Relaxed structures from a DFT study of these cases:
- Br in place of one Ni atom in the top plane of the ferromagnetic Ni(111) surface
- Br in place of one Ni atom 2.0 Å below the ferromagnetic Ni(111) surface
- Br in place of one Ni atom 4.0 Å below the ferromagnetic Ni(111) surface

They can include metastable forms, forms that only their symmetry keeps from distorting, and reference structures, such as a clean host or a free molecule. Many lattices were held, and may come from another functional. Learned potentials proposed many of the starting structures, and made any amorphous part.

A slab (1 Br and 53 Ni atoms, net moment 32.2 μB), relaxed in rev-vdW-DF2 with the first 18 atoms held:
54
Lattice="7.4071 0 0 -3.7035 6.4147 0 0 0 23.6" pbc="T T F"
Ni 0 1.425 5.5
Ni 2.469 1.425 5.5
Ni 4.938 1.425 5.5
Ni -1.234 3.564 5.5
Ni 1.234 3.564 5.5
Ni 3.703 3.564 5.5
Ni -2.469 5.702 5.5
Ni 0 5.702 5.5
Ni 2.469 5.702 5.5
Ni 1.234 0.713 7.516
Ni 3.704 0.713 7.516
Ni 6.172 0.713 7.516
Ni 0 2.851 7.516
Ni 2.469 2.851 7.516
Ni 4.938 2.851 7.516
Ni -1.234 4.989 7.516
Ni 1.234 4.989 7.516
Ni 3.704 4.989 7.516
Ni 0.002 0.001 9.531
Ni 4.936 0.001 9.531
Ni -1.235 2.139 9.532
Ni 1.233 2.139 9.53
Ni 3.705 2.139 9.53
Ni -2.468 4.275 9.531
Ni -0.001 4.275 9.531
Ni 2.469 4.276 9.538
Ni -1.234 6.413 9.53
Ni 2.469 1.424 11.539
Ni -2.47 5.699 11.547
Ni 0.001 5.7 11.547
Ni 2.469 5.704 11.544
Ni -0.001 1.425 11.551
Ni 4.939 1.425 11.551
Ni -1.234 3.561 11.552
Ni 1.234 3.564 11.552
Ni 3.704 3.564 11.552
Ni 1.228 0.712 13.554
Ni 3.71 0.712 13.554
Ni 6.172 0.732 13.58
Ni -0.019 2.837 13.579
Ni 2.469 2.846 13.556
Ni 4.957 2.837 13.578
Ni -1.235 4.972 13.562
Ni 1.226 4.98 13.569
Ni 3.71 4.981 13.568
Ni 2.469 0.008 15.532
Ni 1.248 2.121 15.535
Ni 3.69 2.121 15.535
Ni 2.469 4.276 15.539
Ni 1.238 6.41 15.52
Ni 3.699 6.41 15.52
Ni 0.039 4.274 15.574
Ni 4.899 4.275 15.573
Br -1.236 3.239 17.261

A slab (1 Br and 53 Ni atoms, net moment 32.3 μB), relaxed in rev-vdW-DF2 with the first 18 atoms held:
54
Lattice="7.4071 0 0 -3.7035 6.4147 0 0 0 23.6" pbc="T T F"
Ni 0 1.425 5.5
Ni 2.469 1.425 5.5
Ni 4.938 1.425 5.5
Ni -1.234 3.564 5.5
Ni 1.234 3.564 5.5
Ni 3.703 3.564 5.5
Ni -2.469 5.702 5.5
Ni 0 5.702 5.5
Ni 2.469 5.702 5.5
Ni 1.234 0.713 7.516
Ni 3.704 0.713 7.516
Ni 6.172 0.713 7.516
Ni 0 2.851 7.516
Ni 2.469 2.851 7.516
Ni 4.938 2.851 7.516
Ni -1.234 4.989 7.516
Ni 1.234 4.989 7.516
Ni 3.704 4.989 7.516
Ni 0.001 0.001 9.531
Ni 4.936 0.001 9.531
Ni -1.235 2.139 9.533
Ni 1.233 2.138 9.531
Ni 3.705 2.138 9.531
Ni -2.467 4.275 9.531
Ni -0.001 4.275 9.531
Ni 2.469 4.276 9.539
Ni -1.234 6.414 9.53
Ni 2.469 1.424 11.541
Ni -2.47 5.699 11.548
Ni 0.001 5.699 11.548
Ni 2.469 5.704 11.545
Ni -0.002 1.425 11.552
Ni 4.939 1.424 11.552
Ni -1.235 3.561 11.553
Ni 1.235 3.564 11.553
Ni 3.703 3.564 11.553
Ni 1.227 0.713 13.556
Ni 3.71 0.713 13.556
Ni 6.173 0.731 13.582
Ni -0.018 2.838 13.577
Ni 2.468 2.844 13.561
Ni 4.955 2.837 13.578
Ni -1.235 4.973 13.563
Ni 1.227 4.981 13.569
Ni 3.71 4.98 13.57
Ni 2.468 0.011 15.533
Ni 1.24 2.12 15.54
Ni 3.691 2.121 15.541
Ni 2.467 4.275 15.542
Ni 1.237 6.407 15.522
Ni 3.7 6.404 15.523
Ni 0.037 4.277 15.574
Ni 4.901 4.274 15.575
Br -1.233 3.115 17.192

A slab (1 Br and 53 Ni atoms, net moment 31.4 μB), relaxed in rev-vdW-DF2 with the first 18 atoms held:
54
Lattice="7.4071 0 0 -3.7035 6.4147 0 0 0 23.6" pbc="T T F"
Ni 0 1.425 5.5
Ni 2.469 1.425 5.5
Ni 4.938 1.425 5.5
Ni -1.234 3.564 5.5
Ni 1.234 3.564 5.5
Ni 3.703 3.564 5.5
Ni -2.469 5.702 5.5
Ni 0 5.702 5.5
Ni 2.469 5.702 5.5
Ni 1.234 0.713 7.516
Ni 3.704 0.713 7.516
Ni 6.172 0.713 7.516
Ni 0 2.851 7.516
Ni 2.469 2.851 7.516
Ni 4.938 2.851 7.516
Ni -1.234 4.989 7.516
Ni 1.234 4.989 7.516
Ni 3.704 4.989 7.516
Ni 2.469 0 9.547
Ni -1.235 2.143 9.53
Ni 1.24 2.142 9.528
Ni 3.697 2.142 9.528
Ni -2.469 4.277 9.548
Ni -0.001 4.277 9.547
Ni 2.468 4.27 9.528
Ni -3.7 6.413 9.53
Ni 1.23 6.413 9.53
Ni 0.037 1.45 11.515
Ni 4.898 1.45 11.514
Ni 2.468 5.659 11.514
Ni 2.468 1.432 11.573
Ni -1.236 3.571 11.587
Ni 1.237 3.563 11.574
Ni 3.698 3.562 11.574
Ni -2.465 5.7 11.587
Ni -0.007 5.7 11.586
Br 6.169 0.707 13.535
Ni 1.278 0.714 13.634
Ni 3.655 0.714 13.634
Ni 0.018 2.894 13.635
Ni 2.466 2.853 13.616
Ni 4.914 2.894 13.634
Ni -1.236 4.991 13.636
Ni 1.207 4.952 13.635
Ni 3.727 4.952 13.635
Ni 1.223 2.136 15.636
Ni 3.709 2.137 15.636
Ni 2.466 4.288 15.637
Ni -1.238 2.181 15.74
Ni -2.467 4.281 15.655
Ni -0.007 4.282 15.655
Ni -3.672 6.398 15.742
Ni -1.237 6.412 15.655
Ni 1.197 6.399 15.742

A slab (1 Br and 53 Ni atoms, net moment 30.9 μB), relaxed in rev-vdW-DF2 with the first 18 atoms held:
54
Lattice="7.4071 0 0 -3.7035 6.4147 0 0 0 23.6" pbc="T T F"
Ni 0 1.425 5.5
Ni 2.469 1.425 5.5
Ni 4.938 1.425 5.5
Ni -1.234 3.564 5.5
Ni 1.234 3.564 5.5
Ni 3.703 3.564 5.5
Ni -2.469 5.702 5.5
Ni 0 5.702 5.5
Ni 2.469 5.702 5.5
Ni 1.234 0.713 7.516
Ni 3.704 0.713 7.516
Ni 6.172 0.713 7.516
Ni 0 2.851 7.516
Ni 2.469 2.851 7.516
Ni 4.938 2.851 7.516
Ni -1.234 4.989 7.516
Ni 1.234 4.989 7.516
Ni 3.704 4.989 7.516
Ni 1.234 2.14 9.545
Ni -1.203 2.156 9.497
Ni 3.672 2.156 9.497
Ni 0.001 4.276 9.545
Ni 2.467 4.275 9.545
Ni 1.234 6.379 9.497
Ni -2.469 4.281 9.553
Ni -3.7 6.412 9.553
Ni -1.239 6.413 9.553
Ni 0.049 1.424 11.597
Ni 2.419 1.424 11.597
Br 4.937 1.427 11.599
Ni -1.213 3.608 11.597
Ni 1.234 3.564 11.582
Ni 3.679 3.608 11.597
Ni -2.469 5.702 11.603
Ni -0.027 5.661 11.597
Ni 2.495 5.66 11.597
Ni 1.234 0.706 13.647
Ni 0.001 2.853 13.63
Ni 2.466 2.853 13.63
Ni -1.241 4.993 13.647
Ni 1.234 4.987 13.63
Ni 3.709 4.993 13.647
Ni 3.671 0.695 13.717
Ni 6.205 0.694 13.717
Ni 4.937 2.889 13.717
Ni 1.234 2.139 15.632
Ni -0.001 4.277 15.632
Ni 2.468 4.277 15.632
Ni -1.229 2.143 15.667
Ni 3.696 2.142 15.667
Ni -2.47 4.29 15.675
Ni -3.693 6.409 15.675
Ni -1.246 6.409 15.675
Ni 1.234 6.408 15.667
